Relaxed structures: amorphous Al75Hf10Zr10La5 oxide

A learned potential made each cell by melting and quenching, and DFT then relaxed it at 0 K.

A cell of the glass, with its volume free (Al28Hf4La2O61Zr4), relaxed in r2SCAN+rVV10:
99
Lattice="10.3588 0 0 0 10.3588 0 0 0 10.3588" pbc="T T T"
Al 1.321 0.143 0.053
O 6.911 3.553 0.289
Al 6.308 5.173 0.471
O 7.577 6.489 0.607
O 6.741 1.12 0.784
O 2.229 3.757 0.815
Al 3.491 8.383 0.799
Hf 9.623 6.235 0.935
O 8.549 9.482 0.974
O 4.851 4.479 1.224
O 2.155 9.478 1.243
Al 8.531 0.879 1.284
Al 5.681 2.612 1.349
O 0.309 0.733 1.42
O 5.027 9.386 1.374
Zr 6.98 8.415 1.47
Hf 3.042 5.419 1.58
La 0.157 3.143 1.847
O 1.02 5.957 2.193
O 3.737 7.34 2.22
O 4.527 1.578 2.376
O 8.818 4.676 2.466
O 9.221 7.323 2.739
O 8.67 1.795 2.784
O 6.395 6.709 2.859
Zr 1.545 0.106 3.006
Al 4.96 10.314 3.078
O 1.906 2.074 3.193
O 6.312 3.099 3.158
O 6.661 9.514 3.297
O 3.893 5.198 3.511
Al 4.769 6.72 3.455
O 3.369 9.661 3.644
Al 0.539 6.976 3.701
Hf 8.031 5.891 3.768
Al 4.81 2.491 3.873
Al 7.855 2.809 4.071
O 0.953 8.75 4.135
O 2.118 6.738 4.638
O 5.091 0.948 4.71
Al 2.892 8.36 4.806
Al 7.593 9.29 4.786
Al 2.833 5.123 4.923
O 9.827 6.081 4.922
O 0.868 0.847 4.987
Al 1.95 2.391 4.97
O 9.53 2.992 4.989
O 3.633 3.188 4.954
O 4.634 7.621 4.954
O 1.374 4.137 5.052
O 7.445 4.417 5.108
O 7.651 7.476 5.226
O 9.173 9.853 5.182
O 7.617 1.548 5.454
Al 9.426 1.27 5.557
Al 0.578 9.546 5.828
Al 10.2 4.411 5.894
Al 5.962 7.599 6.175
O 6.471 9.405 6.154
O 2.422 9.274 6.289
Hf 5.917 0.976 6.528
O 3.514 5.181 6.531
Al 8.97 7.064 6.519
O 2.397 2.16 6.762
O 5.484 3.043 6.845
Al 6.785 4.296 6.787
Al 3.717 3.405 6.872
O 10.3 8.211 6.939
O 6.207 5.947 6.978
O 10.128 0.796 7.192
O 9.408 5.501 7.198
O 0.251 3.452 7.576
O 4.486 0.214 7.747
O 4.918 7.856 7.684
Al 1.022 1.897 7.842
O 7.894 7.706 7.819
Al 3.482 9.04 7.779
O 2.42 7.444 8.011
O 7.819 3.643 8.157
Zr 3.789 6.016 8.406
O 6.863 1.022 8.482
Al 9.436 4.342 8.523
Al 0.834 7.92 8.495
O 3.432 3.947 8.629
Al 6.435 7.313 8.672
La 8.731 9.724 8.769
O 0.762 9.57 9.089
O 1.785 1.633 9.468
Al 7.523 2.393 9.478
O 5.58 6.023 9.486
O 3.624 9.26 9.583
O 10.191 7.22 9.712
Zr 5.272 0.18 9.765
O 6.53 8.745 9.769
Al 3.039 2.853 9.934
O 9.026 1.665 10.064
O 4.529 2.008 10.243
O 9.783 4.543 10.213
O 3.107 6.641 10.339

A cell of the glass, with its volume free (Al30Hf4La2O64Zr4), relaxed in r2SCAN+rVV10:
104
Lattice="10.6658 0 0 0 10.6658 0 0 0 10.6658" pbc="T T T"
O 10.373 1.848 0.106
O 0.465 7.764 0.122
O 7.995 7.857 0.073
Al 2.327 10.462 0.168
O 2.258 1.559 0.348
O 3.407 6.007 0.337
O 4.044 10.003 0.353
O 5.718 1.479 0.719
Al 7.427 4.401 0.763
Al 1.049 2.947 0.934
O 5.712 4.677 0.95
O 0.091 4.498 1.096
O 5.527 7.714 1.094
O 8.067 2.788 1.181
O 0.981 10.008 1.303
Al 10.509 0.706 1.526
O 8.379 5.672 1.514
Al 4.814 6.122 1.632
Al 5.09 9.364 1.679
Al 0.671 8.289 1.87
O 1.269 6.485 2.049
Zr 7.436 7.514 2.04
O 8.967 0.303 2.14
O 6.77 9.856 2.073
Zr 7.024 1.495 2.327
O 3.03 3.914 2.273
O 0.628 1.988 2.444
O 9.622 7.913 2.378
Hf 10.022 5.713 2.746
O 6.251 6.112 2.902
O 3.693 6.548 3.031
O 4.094 9.526 3.007
Al 2.229 5.349 3.158
Al 8.377 9.836 3.405
O 5.188 1.761 3.462
Al 3.978 3.044 3.533
O 1.587 8.601 3.536
O 0.69 4.424 3.597
Al 3.317 8.244 3.727
O 7.259 3.106 3.824
Al 0.853 2.745 3.982
O 7.531 8.362 4.003
Al 6.809 4.824 4.063
O 8.602 5.379 4.218
O 7.736 0.585 4.349
O 4.932 4.343 4.297
O 2.54 2.457 4.463
O 9.892 9.884 4.501
O 0.005 6.795 4.586
Al 0.347 8.5 4.764
O 2.618 5.46 4.931
Al 4.388 5.982 4.898
O 4.113 7.79 5.218
O 10.423 2.223 5.266
Al 9.296 0.779 5.365
Hf 6.278 1.861 5.363
O 6.36 6.039 5.444
Al 7.226 7.621 5.547
Al 9.546 5.902 5.672
O 4.407 1.205 6.078
Al 2.823 1.836 6.068
O 8.877 7.508 6.238
O 8.31 2.047 6.411
O 0.161 4.769 6.36
Al 9.572 3.33 6.596
O 0.745 8.721 6.602
O 1.746 0.66 6.749
O 6.053 3.335 6.659
O 8.484 4.799 6.844
Zr 2.098 5.11 6.835
O 4.223 5.982 6.798
O 6.508 0.384 6.851
O 6.338 8.251 6.912
O 9.283 10.533 6.942
Al 4.569 7.894 6.969
O 2.49 3.226 7.14
Al 9.669 8.839 7.122
O 3.726 9.438 7.319
Zr 6.08 5.065 7.427
Al 4.888 0.202 7.534
Al 1.989 9.762 7.492
Al 7.958 0.808 7.704
O 9.872 3.209 8.393
Al 8.854 4.981 8.629
O 2.205 6.141 8.648
O 7.391 6.176 8.6
O 8.992 8.574 8.668
La 1.183 1.891 8.759
O 4.871 7.458 8.785
O 4.329 1.25 8.902
O 4.765 4.679 8.938
Hf 6.828 8.106 9.051
O 6.033 9.933 9.089
O 1.698 10.158 9.188
O 8.035 1.163 9.344
Al 3.87 6.152 9.303
O 10.087 5.988 9.379
O 7.93 4.023 9.779
Al 9.586 7.599 9.988
Al 5.221 0.37 10.137
Al 8.799 2.471 10.122
O 1.798 3.824 10.129
La 4.145 3.211 10.612
Hf 1.228 5.778 10.599

A cell of the glass, with its volume free (Al30Hf4La2O64Zr4), relaxed in r2SCAN+rVV10:
104
Lattice="10.8225 0 0 0 10.8225 0 0 0 10.8225" pbc="T T T"
O 6.902 0.657 0.076
La 5.614 9.361 0.191
O 0.985 1.679 0.399
O 3.486 0.658 0.539
Al 7.895 6.559 0.618
O 9.516 10.684 0.593
O 1.259 7.035 0.714
O 7.734 8.292 0.785
O 0.173 3.991 1.147
O 1.3 9.786 1.109
Al 0.276 0.31 1.27
O 8.354 2.282 1.292
O 9.438 6.195 1.294
Al 5.491 4.243 1.448
O 6.963 5.237 1.414
Al 8.849 9.342 1.64
Al 0.031 7.003 1.922
Al 0.996 2.734 2.035
Al 3.965 1.294 2.09
O 5.426 2.566 2.062
O 5.365 10.8 2.113
O 2.726 2.778 2.268
La 8.928 4.183 2.377
Zr 7.032 1.207 2.501
O 4.326 4.972 2.517
O 5.004 8.192 2.465
O 10.164 8.535 2.489
O 0.145 1.286 2.703
O 7.942 10.169 2.901
Al 3.349 3.857 3.526
O 3.36 0.402 3.578
Hf 4.431 6.698 3.624
O 0.211 6.542 3.697
O 0.231 3.551 3.755
Zr 4.906 9.828 3.842
O 8.504 1.999 3.999
Al 10.289 1.891 4.216
O 6.141 0.803 4.376
O 6.12 6.212 4.441
Al 10.364 8.199 4.367
O 2.817 5.282 4.453
O 3.609 8.267 4.63
O 10.035 10.019 4.622
Al 0.003 5.067 4.69
Al 8.164 9.775 4.671
O 3.453 2.66 4.776
O 9.036 4.946 4.785
O 8.659 7.98 4.802
O 6.419 9.005 4.996
Al 2.56 1.023 5.092
Al 7.081 7.399 5.272
O 0.696 1.387 5.385
O 6.078 3.415 5.46
O 2.048 10.139 5.57
Al 7.107 1.585 5.695
Al 0.372 10.488 5.844
O 0.563 8.192 6.006
Al 2.471 8.421 6.03
O 8.006 0.011 6.108
Hf 7.626 4.529 6.089
Al 4.55 2.601 6.223
Al 2.546 5.18 6.197
O 0.712 5.052 6.349
O 3.519 1.093 6.62
O 8.312 2.586 6.561
O 3.034 6.76 6.716
O 7.251 6.498 6.775
O 3.477 3.918 7.044
O 5.898 1.643 7.109
O 10.477 10.261 7.437
O 3.355 9.014 7.505
O 8.922 4.469 7.735
Al 10.377 5.361 7.749
O 9.639 6.895 7.721
Al 10.442 8.433 7.724
Al 8.715 10.527 7.671
Al 3.568 10.717 7.892
Al 8.582 2.819 8.324
O 5.204 5.437 8.329
Al 7.753 7.344 8.31
O 8.596 8.925 8.314
Hf 4.221 7.331 8.42
O 8.212 0.982 8.762
O 6.06 7.957 8.782
O 4.995 10.534 8.934
O 2.225 0.168 9.078
Zr 5.972 1.403 9.117
O 7.038 3.313 9.143
Hf 3.652 4.187 9.065
O 0.814 8.07 9.072
O 4.147 2.225 9.329
O 2.765 5.981 9.303
O 0.196 5.116 9.373
Al 6.413 4.904 9.505
O 9.692 2.592 9.735
O 1.942 3.232 9.663
O 7.648 6.147 9.738
Al 1.191 6.468 9.917
Al 2.563 1.581 10.176
O 3.69 8.271 10.197
Zr 2.015 9.305 10.247
Al 0.296 3.483 10.278
Al 8.625 1.277 10.63
O 5.062 4.447 10.606

A cell of the glass, with its volume free (Al30Hf4La2O64Zr4), relaxed in r2SCAN+rVV10:
104
Lattice="10.5868 0 0 0 10.5868 0 0 0 10.5868" pbc="T T T"
O 0.414 3.19 0.05
La 8.43 10.342 0.023
Hf 4.248 5.506 0.07
Al 6.068 2.568 0.236
O 3.511 9.646 0.738
Al 4.781 8.406 0.845
O 3.271 3.983 0.872
O 9.132 4.535 1.006
Hf 1.484 9.543 0.987
O 8.011 6.959 1.15
O 3.516 7.062 1.265
O 10.404 10.322 1.547
Hf 9.931 6.379 1.69
O 1.553 1.839 1.853
O 0.795 7.819 1.945
O 6.35 2.551 1.956
Zr 10.303 3.072 2.034
O 8.869 1.611 2.08
O 5.311 5.553 2.107
O 8.046 9.588 2.15
O 5.68 8.297 2.348
O 0.322 5.015 2.717
Al 3.855 6.445 2.902
Zr 6.812 6.73 2.929
Al 9.275 0.057 2.96
O 5.168 0.071 3.148
La 4.381 3.077 3.104
Al 6.626 9.685 3.237
O 1.967 10.011 3.154
Al 7.459 2.157 3.311
O 3 5.017 3.425
Al 1.484 1.305 3.566
O 8.952 6.525 3.633
O 3.05 7.878 3.748
Al 1.276 8.171 3.659
O 8.879 3.262 3.818
Al 3.641 10.377 3.853
O 0.854 3.043 4.004
O 7.772 0.448 4.093
Al 1.425 4.865 4.135
O 10.468 0.784 4.336
O 3.068 1.422 4.291
O 6.977 5.152 4.285
Al 8.679 4.904 4.437
O 7.183 8.31 4.366
O 10.338 8.848 4.368
O 6.267 2.65 4.545
O 4.992 6.626 4.523
O 1.026 6.682 4.701
Al 8.814 8.014 5.042
Al 3.988 7.878 5.233
Al 10.111 2.619 5.315
Al 5.602 5.184 5.388
O 3.882 9.599 5.471
O 4.481 3.887 5.74
Al 10.445 10.12 5.705
O 9.721 4.478 5.779
O 1.866 4.734 5.91
Al 7.676 0.31 6.003
O 5.954 0.589 6.053
O 8.807 9.542 6.093
O 8.767 1.736 6.248
Al 5.576 2.434 6.18
Al 1.648 6.396 6.313
O 0.806 2.203 6.507
O 8.682 6.865 6.493
O 3.189 7.181 6.628
Al 4.432 0.088 6.743
O 6.378 5.618 6.841
Zr 2.504 3.076 6.864
O 4.002 1.739 6.954
O 0.971 9.93 7.005
Al 9.626 5.461 7.236
Al 7.22 7.036 7.549
O 6.577 3.061 7.601
O 5.662 8.011 7.578
O 0.515 6.463 7.671
O 7.382 0.189 8.029
Al 4.157 7.07 8.134
Zr 8.422 2.054 8.272
O 9.444 4.115 8.425
Al 6.167 4.628 8.416
O 4.474 10.071 8.369
O 4.546 5.417 8.561
Al 6.251 9.469 8.633
Al 0.793 10.431 8.663
O 2.362 3.445 8.772
O 7.538 5.828 8.912
O 9.939 0.816 8.994
O 7.693 8.325 9.038
Al 1.084 7.183 9.245
O 2.827 7.083 9.311
O 0.671 8.874 9.716
O 2.112 0.491 9.77
Al 4.177 0.084 10.03
Al 10.002 4.483 10.041
O 7.531 1.921 10.075
O 5.865 4.187 10.188
Al 7.261 7.011 10.169
O 0.088 6.139 10.289
O 5.53 7.191 10.322
O 5.831 9.787 10.395
O 4.449 1.75 10.514
Hf 2.344 2.51 10.502

A cell of the glass, with its volume free (Al30Hf4La2O64Zr4), relaxed in r2SCAN+rVV10:
104
Lattice="10.7139 0 0 0 10.7139 0 0 0 10.7139" pbc="T T T"
Al 9.563 9.643 0.07
O 1.069 2.925 0.178
Al 10.597 6.648 0.235
O 4.747 10.672 0.283
O 1.583 6.426 0.381
O 6.254 8.068 0.403
Hf 6.732 10.071 0.397
Hf 4.963 3.81 0.606
O 10.534 8.341 0.642
La 9.587 2.107 0.965
O 3.12 4.423 1.139
O 9.318 5.639 1.055
O 3.474 8.281 1.365
O 8.55 10.124 1.477
Al 4.464 0.869 1.818
Al 1.917 3.309 1.811
O 2.807 1.718 1.91
O 5.339 2.383 1.943
O 6.193 4.726 1.874
Zr 1.563 8.23 1.994
La 5.152 6.8 2.249
O 6.161 10.563 2.338
O 0.125 3.732 2.422
O 7.856 1.871 2.568
Al 9.833 5.23 2.74
O 0.172 6.731 2.785
O 1.264 10.064 2.85
Al 7.894 0.074 3.011
O 3.909 10.657 3.253
Al 2.334 0.792 3.363
Hf 6.715 3.243 3.417
O 8.196 4.718 3.506
O 0.728 1.554 3.727
O 2.289 3.753 3.713
O 2.338 7.577 3.794
Al 5.426 9.947 3.931
O 9.205 0.33 4.141
Al 0.626 3.344 4.188
O 7.246 9.544 4.207
Al 0.141 10.548 4.215
O 4.342 5.831 4.307
O 5.176 8.227 4.319
O 4.899 3.126 4.581
O 10.371 4.935 4.587
Al 3.51 4.401 4.85
Hf 0.613 6.89 4.821
O 8.974 7.091 4.835
Al 3.693 7.373 4.932
O 0.304 8.915 4.931
O 7.695 2.478 5.151
Al 8.57 5.352 5.154
O 5.441 0.379 5.306
O 2.72 1.21 5.319
Zr 7.334 8.013 5.52
Al 4.365 1.779 5.569
O 2.085 5.665 5.719
O 6.939 5.9 5.782
Zr 8.709 1.061 6.044
O 0.527 2.929 5.952
O 0.143 0.317 6.086
O 3.34 8.136 6.431
Al 1.404 1.457 6.478
O 8.792 9.539 6.547
O 3.529 3.87 6.708
Al 10.611 9.186 6.658
O 0.098 7.328 6.83
O 9.149 5.028 6.935
Al 5.726 0.125 7.017
Al 10.24 3.667 7.204
O 6.222 9.17 7.212
O 4.681 1.562 7.363
Al 2.275 5.026 7.351
O 7.289 0.701 7.59
O 9.239 2.322 7.636
Al 6.688 5.621 7.559
O 8.014 7.396 7.593
O 6.306 3.876 7.651
Al 9.576 6.586 7.744
Al 3.785 7.501 7.935
O 5.283 6.568 7.968
Al 7.837 9.178 8.005
Al 4.639 3.256 8.11
O 0.903 4.162 8.189
O 1.576 1.446 8.305
O 0.272 9.515 8.302
O 2.682 6.238 8.566
Zr 7.41 2.406 8.866
Al 1.68 2.954 9.294
O 3.247 3.809 9.299
O 4.358 8.38 9.347
Al 1.017 10.672 9.308
O 9.815 6.207 9.42
O 7.07 5.833 9.469
O 5.521 2.81 9.69
Al 5.677 7.018 9.74
O 8.187 9.327 9.69
O 8.613 3.565 10.025
Al 8.5 5.278 10.254
Al 2.881 5.546 10.29
O 10.398 0.402 10.383
O 7.448 1.099 10.351
O 2.131 9.968 10.391
O 4.616 5.89 10.633
Al 3.661 9.314 10.64

A cell of the glass, with its volume free (Al30Hf4La2O64Zr4), relaxed in r2SCAN+rVV10:
104
Lattice="10.5367 0 0 0 10.5367 0 0 0 10.5367" pbc="T T T"
O 1.65 3.032 0.126
Al 0.608 4.459 0.183
O 3.775 7.148 0.21
O 6.971 3.121 0.348
O 2.631 9.312 0.492
O 5.36 0.492 0.651
O 9.557 3.967 0.655
O 3.989 3.855 0.754
Al 1.887 0.366 0.851
Al 6.926 1.299 0.888
O 5.953 5.522 0.86
O 9.165 8.881 1.006
O 8.738 1.12 1.336
O 1.625 5.24 1.335
Zr 8.064 5.229 1.355
O 3.085 1.454 1.737
O 9.847 6.613 1.671
Al 2.485 3.269 1.805
Al 3.421 8.087 1.799
Al 4.517 5.117 2.032
O 0.788 0.093 2.327
Al 4.664 0.584 2.392
Al 0.876 6.304 2.501
O 1.763 7.847 2.526
Al 8.713 8.058 2.512
O 4.577 9.256 2.468
O 6.269 1.556 2.576
O 7.504 6.746 2.585
O 1.004 2.905 2.743
O 4.339 6.737 2.737
Zr 9.98 1.649 2.828
O 8.237 3.761 2.909
O 7.44 9.206 3.128
O 5.489 4.237 3.193
O 3.063 4.312 3.246
Al 6.632 3.004 3.388
Al 0.878 9.159 3.385
Hf 5.836 8.021 3.667
O 9.86 8.45 3.81
O 0.689 5.625 4.112
O 4.277 0.775 4.2
O 9.447 0.459 4.334
Hf 1.512 3.672 4.632
Al 8.697 3.987 4.628
O 6.041 6.208 4.746
O 1.964 9.542 4.697
Al 8.262 9.657 4.729
O 10.01 2.898 4.777
Hf 4.392 5.048 4.9
Al 2.786 0.523 5.07
O 7.217 3.119 5.067
O 6.923 0.313 5.165
O 4.793 8.774 5.204
O 1.456 1.622 5.279
O 8.881 5.582 5.271
O 7.46 8.237 5.44
O 3.323 6.493 5.611
Al 7.475 6.552 5.612
O 3.271 3.444 5.688
Al 0.085 6.22 5.764
Al 5.218 10.498 5.769
Zr 10.195 0.953 6.213
Al 7.041 1.746 6.152
Hf 2.95 8.353 6.241
O 0.981 7.688 6.331
O 0.771 4.654 6.377
O 9.186 9.609 6.465
O 5.343 4.371 6.64
O 3.523 10.461 6.579
O 5.378 1.698 6.709
O 8.53 1.743 7.066
Al 4.286 3.043 7.203
O 6.919 6.628 7.284
O 6.143 9.825 7.334
O 9.525 6.902 7.352
Al 10.381 8.588 7.463
O 0.815 10.138 7.537
Al 1.155 3.811 7.819
Al 6.395 5.084 7.78
Zr 7.475 8.543 7.806
O 0.469 2.164 7.946
O 2.807 3.533 8.232
O 7.975 4.391 8.161
O 3.202 8.354 8.274
Al 9.191 5.639 8.517
Al 1.176 0.75 8.768
O 0.151 4.707 8.98
O 9.262 8.907 9.041
O 4.874 2.668 9.117
O 5.357 5.299 9.127
La 4.807 10.298 9.128
La 8.834 2.535 9.342
O 6.229 8.143 9.466
O 2.693 0.992 9.586
O 7.665 0.536 9.809
Al 3.189 2.733 9.792
O 0.821 7.448 9.75
Al 2.459 7.976 9.803
O 8.591 6.331 10.017
Al 5.396 6.764 10.13
O 0.254 0.445 10.243
Al 5.511 3.913 10.286
Al 9.776 7.614 10.466
Al 9.117 10.265 10.502
